Relaxed structures: Fm-3m Pt(110) on Pbam Ru5Si3(110)

4 cells of Pt(110) on 1 of Ru5Si3(110), with [001] along [001]; the film is strained by +2.1% and −0.4% in the plane and −0.8% along its normal. The learned potential PET-MAD placed the film on the substrate, for up to three pairs of terminations. DFT then relaxed up to 6 Å on each side of the interface, with the rest of the substrate held and the rest of the film rigid, and the same atoms of each slab alone.

The interface (Pt36Ru30Si18), relaxed in r2SCAN+rVV10:
84
Lattice="4.0162 0 0 0 11.0867 0 0 0 38.4" pbc="T T F"
Ru 2.009 10.959 6.696
Si 2.006 2.305 6.934
Ru 0.003 9.299 7.43
Ru 2.007 7.506 7.597
Si 4.015 6.077 7.659
Si 0.002 0.585 7.851
Ru 4.015 2.962 8.032
Ru 2.006 4.735 7.973
Si 2.009 9.637 8.811
Ru 2.009 1.158 9.123
Ru 4.015 7.691 9.464
Ru 4.013 4.919 9.973
Si 2.006 6.404 9.965
Ru 4.015 10.44 10.004
Si 2.006 3.471 10.057
Ru 4.015 2.146 10.548
Ru 2.007 8.677 11.036
Si 2.008 0.127 11.337
Ru 2.008 5.054 12.035
Ru 0 6.901 11.974
Si 0 3.703 12.294
Si 0 9.246 12.294
Ru 0 0.505 12.615
Ru 2.008 2.352 12.553
Si 2.008 7.157 13.372
Ru 2.008 9.78 13.562
Ru 0 5.271 14.068
Si 2.008 0.976 14.532
Ru 0 2.489 14.639
Si 2.008 3.96 14.554
Ru 0 8.018 14.592
Ru 4.016 10.776 15.115
Ru 2.007 6.233 15.616
Si 2.007 8.771 15.773
Ru 2.007 2.665 16.694
Ru 4.015 4.454 16.663
Si 4.015 6.774 16.815
Si 4.016 1.298 16.918
Ru 2.007 10.991 16.993
Ru 4.015 9.095 17.213
Si 2.007 4.615 18.149
Ru 2.006 7.201 18.21
Si 2.009 1.49 18.749
Si 2.007 9.499 18.738
Ru 0 2.855 18.825
Ru 4.015 11.081 19.149
Ru 4.015 5.639 19.206
Ru 4.014 8.214 19.703
Pt 2.006 4.027 20.496
Pt 2.005 6.799 20.807
Pt 2 1.275 20.963
Pt 2.003 9.626 21.004
Pt 4.01 2.735 22.107
Pt 4.013 5.428 22.076
Pt 4.011 8.218 22.326
Pt 4.009 11.038 22.289
Pt 2.003 4.088 23.481
Pt 2.002 6.818 23.593
Pt 2.001 1.358 23.657
Pt 2.001 9.632 23.698
Pt 4.01 2.735 24.948
Pt 4.01 5.452 24.917
Pt 4.01 8.223 25.008
Pt 4.01 11.042 25.005
Pt 2.002 1.327 26.369
Pt 2.002 4.099 26.369
Pt 2.002 6.871 26.369
Pt 2.002 9.642 26.369
Pt 4.01 2.712 27.716
Pt 4.01 5.483 27.716
Pt 4.01 8.255 27.716
Pt 4.01 11.027 27.716
Pt 2.003 1.325 29.074
Pt 2.003 4.096 29.074
Pt 2.003 6.868 29.074
Pt 2.003 9.64 29.074
Pt 0.001 2.708 30.584
Pt 0.001 5.48 30.584
Pt 0.001 8.251 30.584
Pt 0.001 11.023 30.584
Pt 2.01 1.32 31.715
Pt 2.01 4.092 31.715
Pt 2.01 6.863 31.715
Pt 2.01 9.635 31.715

The strained slab of Fm-3m Pt(110) alone (Pt36), relaxed in r2SCAN+rVV10:
36
Lattice="4.0162 0 0 0 11.0867 0 0 0 24" pbc="T T F"
Pt 2.015 1.327 6.672
Pt 2.015 4.099 6.672
Pt 2.015 6.871 6.672
Pt 2.015 9.642 6.672
Pt 0.004 2.704 7.798
Pt 0.004 5.476 7.797
Pt 0.004 8.247 7.798
Pt 0.004 11.019 7.798
Pt 2.004 1.294 9.308
Pt 2.004 4.066 9.308
Pt 2.004 6.838 9.308
Pt 2.003 9.609 9.308
Pt 4.009 2.674 10.632
Pt 4.009 5.445 10.632
Pt 4.009 8.216 10.632
Pt 4.009 10.988 10.632
Pt 1.998 1.287 12.013
Pt 1.998 4.058 12.013
Pt 1.998 6.83 12.013
Pt 1.998 9.602 12.013
Pt 4.007 2.671 13.36
Pt 4.007 5.443 13.36
Pt 4.007 8.214 13.36
Pt 4.007 10.986 13.36
Pt 2 1.284 14.718
Pt 2 4.056 14.718
Pt 2 6.827 14.718
Pt 2 9.599 14.718
Pt 4.014 2.667 16.227
Pt 4.014 5.439 16.227
Pt 4.014 8.211 16.227
Pt 4.014 10.982 16.227
Pt 2.007 1.279 17.359
Pt 2.007 4.051 17.359
Pt 2.007 6.823 17.359
Pt 2.007 9.595 17.359

The interface (Pt36Ru30Si18), relaxed in r2SCAN+rVV10:
84
Lattice="4.0162 0 0 0 11.0867 0 0 0 38.4" pbc="T T F"
Si 2.006 0.942 6.676
Ru 2.006 3.386 6.902
Ru 0.002 10.234 7.117
Si 2.01 8.884 7.687
Ru 4.012 1.769 7.834
Si 2.01 5.835 7.838
Ru 0.002 7.369 7.78
Ru 0.002 4.483 8.166
Ru 2.007 11.061 8.805
Si 2.008 2.6 9.068
Ru 0 9.359 9.648
Ru 2.008 7.559 9.739
Si 0 0.607 10.043
Si 4.016 6.158 9.963
Ru 2.008 4.856 10.249
Ru 4.015 2.979 10.316
Si 2.008 9.637 11.076
Ru 2.008 1.164 11.274
Ru 0 7.739 11.747
Si 2.008 3.44 12.249
Ru 0 4.937 12.279
Si 2.008 6.434 12.309
Ru 0 10.481 12.279
Ru 0 2.135 12.811
Ru 2.008 8.713 13.317
Si 2.008 0.249 13.508
Ru 2.008 5.054 14.326
Ru 0 6.901 14.265
Si 0 3.734 14.552
Si 0 9.21 14.613
Ru 2.009 2.361 14.718
Ru 0 0.453 14.927
Si 2.009 7.071 15.741
Ru 2.009 9.701 15.939
Ru 0.001 5.29 16.385
Si 2.009 0.965 16.589
Ru 0.002 2.519 16.722
Si 2.009 4.032 16.674
Ru 0.002 7.994 16.942
Ru 0.001 10.758 17.483
Ru 2.01 6.158 18.064
Si 2.011 8.621 18.176
Ru 2.011 2.576 18.564
Ru 0.003 4.189 18.834
Ru 2.009 10.993 18.883
Si 0.002 6.53 19.415
Si 0.004 1.535 19.576
Ru 0.003 8.97 19.591
Pt 2.011 4.382 20.554
Pt 2.011 7.261 20.623
Pt 2.014 1.573 21.017
Pt 2.013 9.951 21.177
Pt 0.004 5.843 21.953
Pt 0.005 3.126 22.165
Pt 0.005 8.541 22.319
Pt 0.006 0.275 22.387
Pt 2.013 4.481 23.495
Pt 2.013 7.183 23.559
Pt 2.014 1.734 23.69
Pt 2.014 9.984 23.773
Pt 0.006 5.84 24.906
Pt 0.006 3.119 24.982
Pt 0.006 8.578 25.03
Pt 0.007 0.332 25.064
Pt 2.015 1.696 26.395
Pt 2.015 4.468 26.395
Pt 2.015 7.24 26.395
Pt 2.015 10.011 26.395
Pt 0.007 0.309 27.741
Pt 0.007 3.081 27.741
Pt 0.007 5.852 27.741
Pt 0.007 8.624 27.741
Pt 2.017 1.694 29.099
Pt 2.017 4.465 29.099
Pt 2.017 7.237 29.099
Pt 2.017 10.009 29.099
Pt 0.014 0.305 30.609
Pt 0.014 3.077 30.609
Pt 0.014 5.849 30.609
Pt 0.014 8.62 30.609
Pt 2.024 1.689 31.741
Pt 2.024 4.461 31.741
Pt 2.024 7.232 31.741
Pt 2.024 10.004 31.741

The interface (Pt36Ru30Si18), relaxed in r2SCAN+rVV10:
84
Lattice="4.0162 0 0 0 11.0867 0 0 0 38.4" pbc="T T F"
Ru 0.009 9.553 6.771
Ru 2.009 7.344 6.87
Si 0 6.018 6.955
Si 0.001 0.773 7.066
Ru 4.014 3.158 7.336
Ru 2.006 4.574 7.338
Ru 2.01 0.919 8.125
Si 2.014 9.456 8.078
Ru 0 7.723 8.726
Si 2.007 6.407 9.21
Ru 4.015 4.934 9.312
Si 2.009 3.324 9.365
Ru 0.002 10.402 9.362
Ru 0.001 2.098 9.737
Ru 2.008 8.63 10.329
Si 2.01 0.221 10.475
Ru 4.016 6.906 11.241
Ru 2.008 5.072 11.29
Si 0 3.682 11.556
Si 0.001 9.248 11.583
Ru 2.008 2.352 11.801
Ru 0 0.505 11.862
Si 2.008 7.157 12.619
Ru 2.008 9.78 12.81
Ru 0 5.271 13.316
Si 2.008 0.972 13.818
Ru 0 2.469 13.848
Ru 0 8.012 13.848
Si 2.008 3.966 13.878
Ru 4.009 10.756 14.367
Ru 2.006 6.258 14.913
Si 2.007 8.845 15.044
Ru 0.031 4.424 15.847
Ru 2.03 2.556 15.898
Si 0.004 1.254 16.123
Si 4.002 6.779 16.142
Ru 4.015 9.126 16.436
Ru 1.99 10.926 16.39
Si 2.068 4.726 17.151
Ru 1.992 7.389 17.493
Ru 0.038 2.794 17.966
Ru 3.943 0.037 18.366
Si 2.028 1.539 18.419
Ru 0.086 5.577 18.41
Si 1.953 9.703 18.489
Ru 3.942 8.367 18.887
Ru 2.123 3.877 19.41
Si 2.207 6.33 19.692
Pt 0.707 1.633 20.47
Pt 0.679 9.973 20.718
Pt 0.188 4.286 20.945
Pt 0.301 7.001 20.946
Pt 2.603 0.218 22.011
Pt 2.374 2.896 22.186
Pt 2.43 8.54 22.166
Pt 2.294 5.688 22.254
Pt 0.444 1.562 23.469
Pt 0.449 9.924 23.489
Pt 0.33 4.335 23.622
Pt 0.35 7.159 23.618
Pt 2.438 0.218 24.86
Pt 2.382 2.952 24.928
Pt 2.394 8.565 24.927
Pt 2.37 5.765 24.953
Pt 0.385 1.603 26.305
Pt 0.385 4.375 26.305
Pt 0.385 7.146 26.305
Pt 0.385 9.918 26.305
Pt 2.393 0.216 27.652
Pt 2.393 2.987 27.652
Pt 2.393 5.759 27.652
Pt 2.393 8.531 27.652
Pt 0.387 1.6 29.01
Pt 0.387 4.372 29.01
Pt 0.387 7.144 29.01
Pt 0.387 9.915 29.01
Pt 2.4 0.212 30.52
Pt 2.4 2.984 30.52
Pt 2.4 5.755 30.52
Pt 2.4 8.527 30.52
Pt 0.394 1.596 31.651
Pt 0.394 4.367 31.651
Pt 0.394 7.139 31.651
Pt 0.394 9.911 31.651
